Relaxed structures from a DFT study of aniline adsorbed on TiN(111), with a full layer of O in the places of the next N, and H on one O in three

They can include metastable forms and reference structures, such as a clean host or a free molecule. Learned potentials proposed many of the starting structures, and made any amorphous part.

A slab (C6H11N37O24Ti48), relaxed in r2SCAN+rVV10 with the first 48 atoms held:
126
Lattice="10.3475 0 0 -5.1737 8.9612 0 0 0 31" pbc="T T F"
O 1.725 0 5
O 6.898 0 5
O -0.862 1.494 5
O 4.311 1.494 5
O 1.725 2.987 5
O 6.898 2.987 5
O -0.862 4.481 5
O 4.311 4.481 5
O -3.449 5.974 5
O 1.725 5.974 5
O -0.862 7.468 5
O 4.311 7.468 5
Ti 3.449 0 5.95
Ti 8.623 0 5.95
Ti 0.862 1.494 5.95
Ti 6.036 1.494 5.95
Ti -1.725 2.987 5.95
Ti 3.449 2.987 5.95
Ti 0.862 4.481 5.95
Ti 6.036 4.481 5.95
Ti -1.725 5.974 5.95
Ti 3.449 5.974 5.95
Ti -4.311 7.468 5.95
Ti 0.862 7.468 5.95
N 0 0 7.17
N 5.174 0 7.17
N 2.587 1.494 7.17
N 7.761 1.494 7.17
N 0 2.987 7.17
N 5.174 2.987 7.17
N -2.587 4.481 7.17
N 2.587 4.481 7.17
N 0 5.974 7.17
N 5.174 5.974 7.17
N -2.587 7.468 7.17
N 2.587 7.468 7.17
Ti 1.725 0 8.389
Ti 6.898 0 8.389
Ti -0.862 1.494 8.389
Ti 4.311 1.494 8.389
Ti 1.725 2.987 8.389
Ti 6.898 2.987 8.389
Ti -0.862 4.481 8.389
Ti 4.311 4.481 8.389
Ti -3.449 5.974 8.389
Ti 1.725 5.974 8.389
Ti -0.862 7.468 8.389
Ti 4.311 7.468 8.389
N 0.859 1.497 9.615
N 6.035 1.499 9.615
N -1.721 2.989 9.616
N 3.454 2.989 9.615
N 0.861 4.476 9.614
N 6.035 4.479 9.615
N -1.726 5.977 9.616
N 3.449 5.978 9.617
N -4.308 7.468 9.616
N 0.867 7.467 9.615
N -1.727 8.958 9.612
N 3.446 8.957 9.614
Ti 10.346 -0.001 10.838
Ti 2.584 1.494 10.833
Ti 7.761 1.493 10.839
Ti -2.586 4.48 10.842
Ti 2.587 4.48 10.841
Ti 0.001 5.971 10.837
Ti 5.173 5.974 10.843
Ti 0.002 8.96 10.831
Ti 0 2.989 10.858
Ti 5.176 2.992 10.858
Ti -2.587 7.469 10.856
Ti 2.588 7.468 10.858
N -0.858 1.503 12.069
N 4.316 1.502 12.062
N 1.712 2.988 12.069
N 6.885 2.988 12.07
N -0.857 4.472 12.073
N 4.319 4.469 12.073
N -3.446 5.98 12.072
N 1.731 5.982 12.069
N -0.873 7.465 12.062
N 4.302 7.467 12.074
N 1.733 8.949 12.067
N -3.446 8.951 12.063
Ti 3.483 0.062 13.241
Ti 0.904 1.423 13.246
Ti 6.077 1.424 13.245
Ti 8.54 2.988 13.249
Ti 0.779 7.469 13.245
Ti 8.668 0.071 13.255
Ti 3.37 2.987 13.252
Ti 6.075 4.549 13.268
Ti 0.901 4.555 13.256
Ti -1.691 5.915 13.259
Ti 3.491 5.902 13.251
Ti 5.968 7.468 13.261
O 0 0 14.283
O 2.583 1.484 14.267
O 7.758 1.489 14.276
O -2.586 4.477 14.282
O 2.583 4.476 14.279
O -0.001 5.976 14.284
O 5.172 5.973 14.282
O -0.007 8.957 14.258
O -0.002 2.984 14.384
O 5.171 2.972 14.372
O -2.581 7.476 14.355
O 2.584 7.466 14.384
H 5.157 2.869 15.336
H -0.016 2.986 15.345
H 2.585 7.46 15.345
H -2.506 7.591 15.347
N -2.291 7.918 17.011
C 3.749 0.054 17.218
H 2.171 1.509 17.2
H 0.345 7.804 17.171
C 3.24 1.348 17.282
H -3.231 8.079 17.349
C -0.045 8.812 17.266
H 7.058 0.771 17.381
C 5.987 0.933 17.375
C 5.482 2.229 17.45
C 4.104 2.429 17.403
H 3.697 3.433 17.439
H -1.929 7.047 17.375
H 6.156 3.074 17.539

A slab (C6H11N37O24Ti48), relaxed in r2SCAN+rVV10 with the first 48 atoms held:
126
Lattice="10.3475 0 0 -5.1737 8.9612 0 0 0 31" pbc="T T F"
O 1.725 0 5
O 6.898 0 5
O -0.862 1.494 5
O 4.311 1.494 5
O 1.725 2.987 5
O 6.898 2.987 5
O -0.862 4.481 5
O 4.311 4.481 5
O -3.449 5.974 5
O 1.725 5.974 5
O -0.862 7.468 5
O 4.311 7.468 5
Ti 3.449 0 5.95
Ti 8.623 0 5.95
Ti 0.862 1.494 5.95
Ti 6.036 1.494 5.95
Ti -1.725 2.987 5.95
Ti 3.449 2.987 5.95
Ti 0.862 4.481 5.95
Ti 6.036 4.481 5.95
Ti -1.725 5.974 5.95
Ti 3.449 5.974 5.95
Ti -4.311 7.468 5.95
Ti 0.862 7.468 5.95
N 0 0 7.17
N 5.174 0 7.17
N 2.587 1.494 7.17
N 7.761 1.494 7.17
N 0 2.987 7.17
N 5.174 2.987 7.17
N -2.587 4.481 7.17
N 2.587 4.481 7.17
N 0 5.974 7.17
N 5.174 5.974 7.17
N -2.587 7.468 7.17
N 2.587 7.468 7.17
Ti 1.725 0 8.389
Ti 6.898 0 8.389
Ti -0.862 1.494 8.389
Ti 4.311 1.494 8.389
Ti 1.725 2.987 8.389
Ti 6.898 2.987 8.389
Ti -0.862 4.481 8.389
Ti 4.311 4.481 8.389
Ti -3.449 5.974 8.389
Ti 1.725 5.974 8.389
Ti -0.862 7.468 8.389
Ti 4.311 7.468 8.389
N 0.861 1.497 9.614
N 6.034 1.498 9.617
N -1.721 2.988 9.616
N 3.454 2.989 9.615
N 0.86 4.478 9.614
N 6.035 4.477 9.615
N -1.725 5.977 9.617
N 3.447 5.979 9.616
N -4.306 7.467 9.615
N 0.866 7.468 9.617
N -1.726 8.957 9.613
N 3.446 8.958 9.613
Ti 2.589 1.493 10.833
Ti 7.758 1.493 10.838
Ti -2.586 4.478 10.842
Ti 2.588 4.482 10.838
Ti 0 5.973 10.843
Ti 5.172 5.973 10.839
Ti 0 8.96 10.841
Ti 5.173 8.958 10.831
Ti 0 2.99 10.855
Ti 5.174 2.991 10.858
Ti -2.585 7.468 10.858
Ti 2.587 7.471 10.858
N -0.862 1.502 12.061
N 4.317 1.502 12.068
N 1.714 2.99 12.062
N 6.889 2.987 12.074
N -0.857 4.471 12.074
N 4.319 4.47 12.07
N -3.443 5.983 12.069
N 1.728 5.98 12.072
N -0.876 7.467 12.072
N 4.297 7.467 12.068
N -3.442 8.95 12.063
N 1.73 8.949 12.07
Ti 0.898 1.433 13.233
Ti 6.08 1.424 13.248
Ti 3.367 2.987 13.245
Ti 3.487 5.901 13.249
Ti 5.956 7.469 13.247
Ti 3.488 0.07 13.257
Ti 8.665 0.073 13.252
Ti 8.554 2.99 13.264
Ti 0.895 4.541 13.266
Ti 6.078 4.555 13.256
Ti -1.685 5.907 13.261
Ti 0.778 7.468 13.251
O -0.002 0.002 14.26
O 5.17 0 14.279
O 2.58 1.496 14.265
O 7.762 1.487 14.282
O 2.585 4.474 14.284
O 7.756 4.476 14.282
O 0.001 5.971 14.282
O 5.171 5.973 14.277
O 0.006 2.972 14.356
O 5.173 2.985 14.384
O -2.597 7.472 14.37
O 2.586 7.465 14.384
H 0.114 2.841 15.342
H 5.189 2.985 15.345
H -2.658 7.524 15.338
H 2.579 7.457 15.346
N 0.444 2.518 16.996
H 3.019 1.892 17.144
H 9.406 0.275 17.21
C 2.359 1.039 17.25
C 0.98 1.228 17.209
H 1.082 3.262 17.244
C 0.13 0.126 17.291
H -0.451 2.659 17.445
H 5.164 6.958 17.448
C 5.83 7.812 17.415
H -1.216 8.585 17.389
C -2.291 8.721 17.379
C -3.138 7.618 17.465
H -2.73 6.619 17.566

A slab (C6H11N37O24Ti48), relaxed in r2SCAN+rVV10 with the first 48 atoms held:
126
Lattice="10.3475 0 0 -5.1737 8.9612 0 0 0 31" pbc="T T F"
O 1.725 0 5
O 6.898 0 5
O -0.862 1.494 5
O 4.311 1.494 5
O 1.725 2.987 5
O 6.898 2.987 5
O -0.862 4.481 5
O 4.311 4.481 5
O -3.449 5.974 5
O 1.725 5.974 5
O -0.862 7.468 5
O 4.311 7.468 5
Ti 3.449 0 5.95
Ti 8.623 0 5.95
Ti 0.862 1.494 5.95
Ti 6.036 1.494 5.95
Ti -1.725 2.987 5.95
Ti 3.449 2.987 5.95
Ti 0.862 4.481 5.95
Ti 6.036 4.481 5.95
Ti -1.725 5.974 5.95
Ti 3.449 5.974 5.95
Ti -4.311 7.468 5.95
Ti 0.862 7.468 5.95
N 0 0 7.17
N 5.174 0 7.17
N 2.587 1.494 7.17
N 7.761 1.494 7.17
N 0 2.987 7.17
N 5.174 2.987 7.17
N -2.587 4.481 7.17
N 2.587 4.481 7.17
N 0 5.974 7.17
N 5.174 5.974 7.17
N -2.587 7.468 7.17
N 2.587 7.468 7.17
Ti 1.725 0 8.389
Ti 6.898 0 8.389
Ti -0.862 1.494 8.389
Ti 4.311 1.494 8.389
Ti 1.725 2.987 8.389
Ti 6.898 2.987 8.389
Ti -0.862 4.481 8.389
Ti 4.311 4.481 8.389
Ti -3.449 5.974 8.389
Ti 1.725 5.974 8.389
Ti -0.862 7.468 8.389
Ti 4.311 7.468 8.389
N 0.862 1.499 9.615
N 6.034 1.497 9.616
N -1.72 2.988 9.616
N 3.454 2.989 9.616
N 0.86 4.478 9.615
N 6.035 4.476 9.613
N -1.725 5.978 9.616
N 3.446 5.978 9.615
N -4.307 7.468 9.614
N 0.865 7.468 9.617
N -1.726 8.959 9.614
N 3.446 8.957 9.613
Ti -0.002 0.001 10.832
Ti 5.172 0 10.842
Ti 2.588 1.496 10.837
Ti 7.76 1.494 10.839
Ti -2.586 4.478 10.838
Ti 2.586 4.48 10.841
Ti -0.002 5.974 10.843
Ti 5.172 5.972 10.832
Ti 0.003 2.99 10.858
Ti 5.176 2.989 10.858
Ti -2.584 7.47 10.856
Ti 2.586 7.469 10.858
N -0.857 1.504 12.066
N 4.315 1.5 12.072
N 1.712 2.989 12.071
N 6.885 2.986 12.07
N -0.857 4.473 12.074
N 4.317 4.469 12.069
N -3.442 5.979 12.062
N 1.73 5.984 12.071
N -0.873 7.467 12.073
N 4.298 7.467 12.063
N 1.731 8.95 12.071
N -3.442 8.954 12.061
Ti 0.904 1.422 13.245
Ti 6.078 1.422 13.25
Ti 3.367 2.984 13.249
Ti 8.54 2.99 13.247
Ti 5.966 7.467 13.234
Ti 3.486 0.059 13.264
Ti 8.664 0.069 13.253
Ti 0.906 4.554 13.257
Ti 6.078 4.553 13.252
Ti -1.688 5.916 13.264
Ti 3.49 5.907 13.251
Ti 0.785 7.469 13.261
O 5.171 0 14.282
O 2.582 1.488 14.284
O 7.762 1.491 14.277
O 2.588 4.478 14.279
O 7.756 4.478 14.282
O -0.002 5.969 14.282
O 5.178 5.973 14.265
O -5.17 8.956 14.26
O -0.002 2.983 14.384
O 5.172 2.985 14.384
O -2.602 7.467 14.355
O 2.597 7.468 14.372
H -0.013 2.991 15.345
H 5.169 2.971 15.345
H -2.751 7.508 15.345
H 2.677 7.486 15.339
N -3.149 7.651 17.003
H 0.533 0.875 17.16
H 5.587 5.559 17.2
C 5.802 7.694 17.213
C 5.072 6.51 17.285
H -2.676 8.502 17.28
C 5.136 8.918 17.257
H 8.419 0.951 17.376
H 3.13 5.624 17.441
C 3.691 6.551 17.409
H -2.704 6.847 17.426
C 3.756 8.957 17.373
C 3.023 7.774 17.456
H 1.944 7.808 17.557

A slab (C6H11N37O24Ti48), relaxed in r2SCAN+rVV10 with the first 48 atoms held:
126
Lattice="10.3475 0 0 -5.1737 8.9612 0 0 0 31" pbc="T T F"
O 1.725 0 5
O 6.898 0 5
O -0.862 1.494 5
O 4.311 1.494 5
O 1.725 2.987 5
O 6.898 2.987 5
O -0.862 4.481 5
O 4.311 4.481 5
O -3.449 5.974 5
O 1.725 5.974 5
O -0.862 7.468 5
O 4.311 7.468 5
Ti 3.449 0 5.95
Ti 8.623 0 5.95
Ti 0.862 1.494 5.95
Ti 6.036 1.494 5.95
Ti -1.725 2.987 5.95
Ti 3.449 2.987 5.95
Ti 0.862 4.481 5.95
Ti 6.036 4.481 5.95
Ti -1.725 5.974 5.95
Ti 3.449 5.974 5.95
Ti -4.311 7.468 5.95
Ti 0.862 7.468 5.95
N 0 0 7.17
N 5.174 0 7.17
N 2.587 1.494 7.17
N 7.761 1.494 7.17
N 0 2.987 7.17
N 5.174 2.987 7.17
N -2.587 4.481 7.17
N 2.587 4.481 7.17
N 0 5.974 7.17
N 5.174 5.974 7.17
N -2.587 7.468 7.17
N 2.587 7.468 7.17
Ti 1.725 0 8.389
Ti 6.898 0 8.389
Ti -0.862 1.494 8.389
Ti 4.311 1.494 8.389
Ti 1.725 2.987 8.389
Ti 6.898 2.987 8.389
Ti -0.862 4.481 8.389
Ti 4.311 4.481 8.389
Ti -3.449 5.974 8.389
Ti 1.725 5.974 8.389
Ti -0.862 7.468 8.389
Ti 4.311 7.468 8.389
N 0.861 1.499 9.615
N 6.034 1.496 9.617
N -1.72 2.987 9.616
N 3.454 2.988 9.616
N 0.86 4.478 9.615
N 6.034 4.476 9.613
N -1.726 5.977 9.616
N 3.446 5.978 9.615
N -4.308 7.468 9.614
N 0.865 7.468 9.617
N -1.726 8.958 9.614
N 3.446 8.957 9.613
Ti 5.172 -0.001 10.843
Ti 10.346 0.001 10.832
Ti 2.587 1.495 10.838
Ti 7.759 1.493 10.84
Ti -2.586 4.477 10.838
Ti 2.586 4.479 10.84
Ti -0.003 5.974 10.843
Ti 5.171 5.971 10.832
Ti 0.003 2.99 10.858
Ti 5.176 2.989 10.858
Ti -2.585 7.469 10.856
Ti 2.586 7.47 10.858
N -0.858 1.503 12.067
N 4.314 1.499 12.072
N 1.711 2.988 12.07
N 6.885 2.986 12.07
N -0.858 4.473 12.074
N 4.317 4.468 12.069
N -3.443 5.979 12.062
N 1.729 5.983 12.07
N -0.874 7.467 12.074
N 4.297 7.467 12.063
N 1.731 8.949 12.071
N -3.442 8.954 12.062
Ti 0.904 1.422 13.246
Ti 6.078 1.421 13.25
Ti 3.367 2.984 13.248
Ti 8.54 2.991 13.248
Ti 5.965 7.469 13.232
Ti 3.485 0.058 13.267
Ti 8.664 0.069 13.256
Ti 0.905 4.554 13.256
Ti 6.077 4.553 13.252
Ti -1.688 5.916 13.264
Ti 3.49 5.906 13.25
Ti 0.785 7.469 13.26
O 5.171 0 14.282
O 2.581 1.489 14.283
O 7.761 1.491 14.277
O 2.587 4.478 14.278
O 7.754 4.479 14.283
O -0.002 5.969 14.282
O 5.178 5.974 14.263
O -5.169 8.957 14.262
O -0.002 2.984 14.384
O 5.171 2.984 14.384
O -2.605 7.465 14.359
O 2.595 7.465 14.369
H -0.01 2.99 15.345
H 5.163 2.961 15.345
H -2.786 7.478 15.341
H 2.66 7.457 15.339
N -3.26 7.543 17.005
H 0.334 0.706 17.175
H 5.561 5.389 17.176
C 5.69 7.529 17.209
C 5.006 6.316 17.268
H -2.822 8.397 17.324
C 4.977 8.725 17.265
H 8.222 0.681 17.398
H 3.1 5.353 17.403
C 3.625 6.301 17.388
H -2.789 6.74 17.401
C 3.596 8.707 17.384
H 1.83 7.482 17.55
C 2.909 7.495 17.452

A slab (C6H11N37O24Ti48), relaxed in rev-vdW-DF2 with the first 48 atoms held:
126
Lattice="10.362 0 0 -5.181 8.9737 0 0 0 31.0434" pbc="T T F"
O 1.727 0 5.007
O 6.908 0 5.007
O -0.863 1.496 5.007
O 4.317 1.496 5.007
O 1.727 2.991 5.007
O 6.908 2.991 5.007
O -0.863 4.487 5.007
O 4.317 4.487 5.007
O -3.454 5.982 5.007
O 1.727 5.982 5.007
O -0.863 7.479 5.007
O 4.317 7.479 5.007
Ti 3.454 0 5.958
Ti 8.635 0 5.958
Ti 0.863 1.496 5.958
Ti 6.045 1.496 5.958
Ti -1.727 2.991 5.958
Ti 3.454 2.991 5.958
Ti 0.863 4.487 5.958
Ti 6.045 4.487 5.958
Ti -1.727 5.982 5.958
Ti 3.454 5.982 5.958
Ti -4.317 7.479 5.958
Ti 0.863 7.479 5.958
N 0 0 7.18
N 5.181 0 7.18
N 2.591 1.496 7.18
N 7.772 1.496 7.18
N 0 2.991 7.18
N 5.181 2.991 7.18
N -2.591 4.487 7.18
N 2.591 4.487 7.18
N 0 5.982 7.18
N 5.181 5.982 7.18
N -2.591 7.479 7.18
N 2.591 7.479 7.18
Ti 1.727 0 8.401
Ti 6.908 0 8.401
Ti -0.863 1.496 8.401
Ti 4.317 1.496 8.401
Ti 1.727 2.991 8.401
Ti 6.908 2.991 8.401
Ti -0.863 4.487 8.401
Ti 4.317 4.487 8.401
Ti -3.454 5.982 8.401
Ti 1.727 5.982 8.401
Ti -0.863 7.479 8.401
Ti 4.317 7.479 8.401
N 0.863 1.501 9.629
N 6.043 1.499 9.63
N -1.722 2.992 9.63
N 3.459 2.993 9.629
N 0.861 4.485 9.628
N 6.043 4.483 9.627
N -1.728 5.986 9.629
N 3.451 5.987 9.628
N -4.313 7.479 9.627
N 0.866 7.479 9.63
N -1.728 8.971 9.627
N 3.451 8.97 9.627
Ti -0.001 0.002 10.847
Ti 5.179 5.981 10.847
Ti 5.181 0 10.857
Ti 2.592 1.498 10.852
Ti 7.771 1.496 10.855
Ti 0.003 2.994 10.873
Ti 5.184 2.993 10.873
Ti -2.588 4.484 10.852
Ti 2.591 4.486 10.854
Ti -0.001 5.982 10.857
Ti -2.588 7.481 10.87
Ti 2.589 7.481 10.873
N -0.858 1.506 12.082
N 4.322 1.502 12.087
N 1.715 2.993 12.085
N 6.895 2.991 12.085
N -0.858 4.479 12.088
N 4.324 4.475 12.082
N -3.447 5.988 12.076
N 1.732 5.992 12.084
N -0.873 7.479 12.087
N 4.305 7.479 12.077
N -3.446 8.967 12.077
N 1.734 8.962 12.086
Ti 3.49 0.059 13.282
Ti 8.676 0.069 13.272
Ti 0.905 1.425 13.263
Ti 6.087 1.424 13.268
Ti 3.373 2.989 13.266
Ti 8.553 2.995 13.266
Ti 0.906 4.561 13.274
Ti 6.087 4.561 13.269
Ti -1.69 5.926 13.277
Ti 3.495 5.916 13.264
Ti 0.788 7.479 13.279
Ti 5.976 7.479 13.252
O 5.178 0 14.309
O 2.586 1.491 14.309
O 7.773 1.493 14.305
O 2.592 4.485 14.304
O 7.766 4.486 14.309
O -0.002 5.978 14.309
O 5.185 5.983 14.288
O -5.176 8.97 14.289
O -0.001 2.989 14.409
O 5.18 2.99 14.409
O -2.603 7.476 14.379
O 2.602 7.474 14.397
H -0.006 2.998 15.381
H 5.178 2.976 15.381
H -2.724 7.482 15.384
H 2.684 7.46 15.376
N -3.075 7.514 17.059
H 0.461 0.628 17.231
H 5.822 5.302 17.253
C 5.236 6.22 17.338
C 5.886 7.458 17.276
C 5.136 8.638 17.325
H -2.571 6.708 17.431
H -2.645 8.382 17.38
C 3.75 8.579 17.442
H 8.352 0.532 17.452
H 3.349 5.196 17.472
C 3.85 6.165 17.454
C 3.097 7.343 17.509
H 2.011 7.298 17.614

A slab (C6H11N37O24Ti48), relaxed in vdW-DF2 with the first 48 atoms held:
126
Lattice="10.6041 0 0 -5.3021 9.1834 0 0 0 31.7688" pbc="T T F"
O 1.768 0 5.124
O 7.069 0 5.124
O -0.883 1.531 5.124
O 4.418 1.531 5.124
O 1.768 3.061 5.124
O 7.069 3.061 5.124
O -0.883 4.592 5.124
O 4.418 4.592 5.124
O -3.535 6.122 5.124
O 1.768 6.122 5.124
O -0.883 7.653 5.124
O 4.418 7.653 5.124
Ti 3.534 0 6.098
Ti 8.837 0 6.098
Ti 0.883 1.531 6.098
Ti 6.186 1.531 6.098
Ti -1.768 3.061 6.098
Ti 3.534 3.061 6.098
Ti 0.883 4.592 6.098
Ti 6.186 4.592 6.098
Ti -1.768 6.122 6.098
Ti 3.534 6.122 6.098
Ti -4.418 7.653 6.098
Ti 0.883 7.653 6.098
N 0 0 7.348
N 5.302 0 7.348
N 2.651 1.531 7.348
N 7.953 1.531 7.348
N 0 3.061 7.348
N 5.302 3.061 7.348
N -2.651 4.592 7.348
N 2.651 4.592 7.348
N 0 6.122 7.348
N 5.302 6.122 7.348
N -2.651 7.653 7.348
N 2.651 7.653 7.348
Ti 1.768 0 8.597
Ti 7.069 0 8.597
Ti -0.883 1.531 8.597
Ti 4.418 1.531 8.597
Ti 1.768 3.061 8.597
Ti 7.069 3.061 8.597
Ti -0.883 4.592 8.597
Ti 4.418 4.592 8.597
Ti -3.535 6.122 8.597
Ti 1.768 6.122 8.597
Ti -0.883 7.653 8.597
Ti 4.418 7.653 8.597
N 6.184 4.587 9.85
N 0.883 1.536 9.852
N 6.184 1.534 9.854
N -1.762 3.061 9.853
N 3.54 3.062 9.853
N 0.881 4.588 9.851
N -1.768 6.126 9.852
N 3.531 6.127 9.851
N -4.413 7.654 9.851
N 0.887 7.654 9.853
N -1.769 9.18 9.851
N 3.531 9.179 9.85
Ti 10.603 0 11.092
Ti 2.652 1.53 11.099
Ti 7.952 1.531 11.1
Ti 0.003 3.064 11.133
Ti 5.306 3.064 11.132
Ti -2.649 4.588 11.096
Ti 2.65 4.589 11.098
Ti -0.002 6.121 11.101
Ti 5.299 6.12 11.09
Ti -2.648 7.656 11.13
Ti 2.65 7.656 11.133
Ti -0.001 9.182 11.103
N -0.88 1.538 12.364
N 4.421 1.534 12.369
N 1.756 3.062 12.367
N 7.059 3.061 12.367
N -0.879 4.583 12.369
N 4.424 4.58 12.363
N -3.53 6.126 12.356
N 1.771 6.129 12.366
N -0.892 7.654 12.369
N 4.407 7.654 12.359
N -3.528 9.177 12.361
N 1.773 9.173 12.368
Ti 3.578 0.072 13.601
Ti 8.884 0.082 13.588
Ti 0.931 1.449 13.575
Ti 6.234 1.449 13.579
Ti 3.441 3.06 13.578
Ti 8.742 3.067 13.579
Ti 0.933 4.677 13.588
Ti 6.235 4.677 13.581
Ti 3.583 6.044 13.574
Ti -1.723 6.054 13.584
Ti 0.794 7.654 13.59
Ti 6.103 7.657 13.564
O 2.647 1.528 14.616
O 7.955 1.528 14.614
O 2.652 4.59 14.612
O 7.947 4.593 14.619
O -0.002 6.117 14.618
O 5.306 6.122 14.593
O -5.3 9.18 14.602
O -0.002 9.182 14.618
O -0.001 3.058 14.724
O 5.301 3.061 14.723
O -2.664 7.647 14.697
O 2.66 7.648 14.711
H 5.296 3.046 15.693
H -0.002 3.055 15.693
H -2.769 7.594 15.685
H 2.719 7.623 15.685
N -3.183 7.362 17.48
H 5.879 5.177 17.588
H 0.506 0.289 17.744
C 5.321 6.101 17.702
H -2.718 6.49 17.717
C 6.007 7.326 17.693
H 3.409 5.127 17.796
C 3.931 6.075 17.816
C 5.284 8.525 17.795
C 3.206 7.271 17.929
H -2.723 8.137 17.948
C 3.893 8.495 17.917
H 8.646 0.243 17.982
H 2.128 7.249 18.035
